Relaxed structures: Cmc21 WP2(010) on Im-3m Nb(110)

4 cells of WP2(010) on 8 of Nb(110), with [101] along [1-1-1]; the film is strained by +0.6% and −3.3% in the plane and +0.7% along its normal. The learned potential PET-MAD placed the film on the substrate, for up to three pairs of terminations. DFT then relaxed up to 6 Å on each side of the interface, with the rest of the substrate held and the rest of the film rigid, and the same atoms of each slab alone.

The interface (40 Nb, 48 P and 24 W atoms), relaxed in r2SCAN+rVV10:
112
Lattice="-5.7058 0 0 0.951 -10.759 0 0 0 40.32" pbc="T T F"
Nb -2.855 -8.073 6.832
Nb -0.002 -8.073 6.832
Nb -3.806 -5.383 6.832
Nb -0.953 -5.383 6.832
Nb -4.757 -2.694 6.832
Nb -1.904 -2.694 6.832
Nb -2.855 -0.004 6.832
Nb -0.002 -0.004 6.832
Nb -3.806 -9.416 9.057
Nb -0.953 -9.416 9.057
Nb -4.757 -6.726 9.057
Nb -1.904 -6.726 9.057
Nb -2.855 -4.036 9.057
Nb -0.002 -4.036 9.057
Nb -3.806 -1.346 9.057
Nb -0.953 -1.346 9.057
Nb -2.853 -8.069 11.404
Nb 0 -8.069 11.404
Nb -3.804 -5.38 11.404
Nb -0.951 -5.38 11.404
Nb -4.755 -2.69 11.404
Nb -1.902 -2.69 11.404
Nb -2.853 0 11.404
Nb 0 0 11.404
Nb -4.76 -6.843 13.619
Nb -0.94 -1.228 13.598
Nb -3.793 -9.503 13.74
Nb -0.982 -9.32 13.705
Nb 0.022 -4.036 13.671
Nb -1.883 -6.657 13.766
Nb -2.836 -4.028 13.805
Nb -3.816 -1.404 13.784
Nb -1.593 -10.747 15.913
Nb -3.042 -8.026 15.919
Nb -4.761 -5.358 15.893
Nb -0.868 -2.675 15.893
Nb -5.434 -0.036 16.336
Nb -0.271 -8.103 16.358
Nb -1.97 -5.403 16.501
Nb -3.774 -2.749 16.467
P -2.621 -9.539 17.738
P -4.222 -6.826 17.701
P -0.167 -4.128 17.679
P -1.886 -1.464 17.705
W -0.617 -10.164 18.965
W -2.25 -7.472 18.968
W -3.915 -4.774 18.973
W 0.099 -2.095 18.972
P -3.966 -10.525 19.084
P 0.106 -7.842 19.057
P -1.547 -5.139 19.082
P -3.237 -2.445 19.097
P -1.911 -9.139 20.767
P -3.568 -6.458 20.764
P -5.238 -3.76 20.77
P -1.204 -1.059 20.767
W -4.31 -8.825 20.946
W -0.258 -6.135 20.939
W -1.928 -3.444 20.945
W -3.6 -0.755 20.949
P -0.637 -8.245 22.221
P -2.298 -5.559 22.219
P -3.966 -2.867 22.223
P -5.633 -0.173 22.224
P -3.512 -8.252 23.272
P -5.176 -5.562 23.272
P -1.135 -2.872 23.272
P -2.799 -0.183 23.272
W -1.466 -8.843 24.509
W -3.13 -6.154 24.509
W -4.794 -3.464 24.509
W -0.753 -0.774 24.509
P -4.774 -9.172 24.746
P -0.732 -6.482 24.746
P -2.397 -3.792 24.746
P -4.061 -1.103 24.746
P -1.086 -10.511 26.338
P -2.75 -7.821 26.338
P -4.415 -5.131 26.338
P -0.373 -2.442 26.338
W -3.485 -10.184 26.574
W 0.557 -7.494 26.574
W -1.108 -4.804 26.574
W -2.772 -2.115 26.574
P 0.176 -9.588 27.813
P -1.488 -6.898 27.813
P -3.153 -4.208 27.813
P -4.817 -1.519 27.813
P -2.653 -9.595 28.867
P -4.317 -6.906 28.867
P -0.276 -4.216 28.867
P -1.94 -1.526 28.867
W -0.631 -10.172 30.142
W -2.295 -7.483 30.142
W -3.959 -4.793 30.142
W 0.083 -2.103 30.142
P -3.944 -10.5 30.299
P 0.097 -7.811 30.299
P -1.567 -5.121 30.299
P -3.231 -2.431 30.299
P -1.889 -9.152 32.094
W -4.328 -8.843 32.052
P -3.553 -6.462 32.094
W -0.287 -6.153 32.052
P -5.217 -3.772 32.094
W -1.951 -3.464 32.052
P -1.176 -1.083 32.094
W -3.615 -0.774 32.052
P -0.504 -8.172 33.505
P -2.168 -5.482 33.505
P -3.833 -2.793 33.505
P -5.497 -0.103 33.505

The strained slab of Cmc21 WP2(010) alone (48 P and 24 W atoms), relaxed in r2SCAN+rVV10:
72
Lattice="-5.7058 0 0 0.951 -10.759 0 0 0 30.24" pbc="T T F"
P -2.586 -9.545 7.151
P -4.25 -6.856 7.151
P -0.209 -4.166 7.151
P -1.873 -1.476 7.151
W -0.654 -10.194 8.553
W -2.319 -7.505 8.553
W -3.983 -4.815 8.553
W 0.059 -2.125 8.553
P -3.905 -10.481 8.653
P 0.136 -7.791 8.653
P -1.528 -5.101 8.653
P -3.192 -2.412 8.653
P -1.896 -9.134 10.334
P -3.56 -6.444 10.334
P -5.224 -3.755 10.334
P -1.183 -1.065 10.334
W -4.296 -8.822 10.533
W -0.255 -6.133 10.533
W -1.919 -3.443 10.533
W -3.583 -0.753 10.533
P -0.634 -8.251 11.795
P -2.298 -5.561 11.795
P -3.962 -2.871 11.795
P -5.626 -0.181 11.795
P -3.508 -8.251 12.851
P -5.172 -5.561 12.851
P -1.13 -2.871 12.851
P -2.794 -0.182 12.851
W -1.462 -8.842 14.089
W -3.126 -6.153 14.089
W -4.79 -3.463 14.089
W -0.748 -0.773 14.089
P -4.77 -9.171 14.325
P -0.728 -6.481 14.325
P -2.392 -3.792 14.325
P -4.056 -1.102 14.325
P -1.082 -10.51 15.917
P -2.746 -7.82 15.917
P -4.41 -5.131 15.917
P -0.368 -2.441 15.917
W -3.481 -10.183 16.153
W 0.561 -7.493 16.153
W -1.103 -4.804 16.153
W -2.767 -2.114 16.153
P 0.18 -9.587 17.392
P -1.484 -6.897 17.392
P -3.148 -4.208 17.392
P -4.812 -1.518 17.392
P -2.648 -9.594 18.446
P -4.313 -6.905 18.446
P -0.271 -4.215 18.446
P -1.935 -1.525 18.446
W -0.626 -10.171 19.721
W -2.29 -7.482 19.721
W -3.955 -4.792 19.721
W 0.087 -2.102 19.721
P -3.94 -10.499 19.878
P 0.102 -7.81 19.878
P -1.562 -5.12 19.878
P -3.227 -2.43 19.878
W -4.324 -8.842 21.631
W -0.282 -6.153 21.631
W -1.946 -3.463 21.631
W -3.61 -0.773 21.631
P -1.884 -9.151 21.673
P -3.549 -6.461 21.673
P -5.213 -3.771 21.673
P -1.171 -1.082 21.673
P -0.5 -8.171 23.084
P -2.164 -5.481 23.084
P -3.828 -2.792 23.084
P -5.492 -0.102 23.084
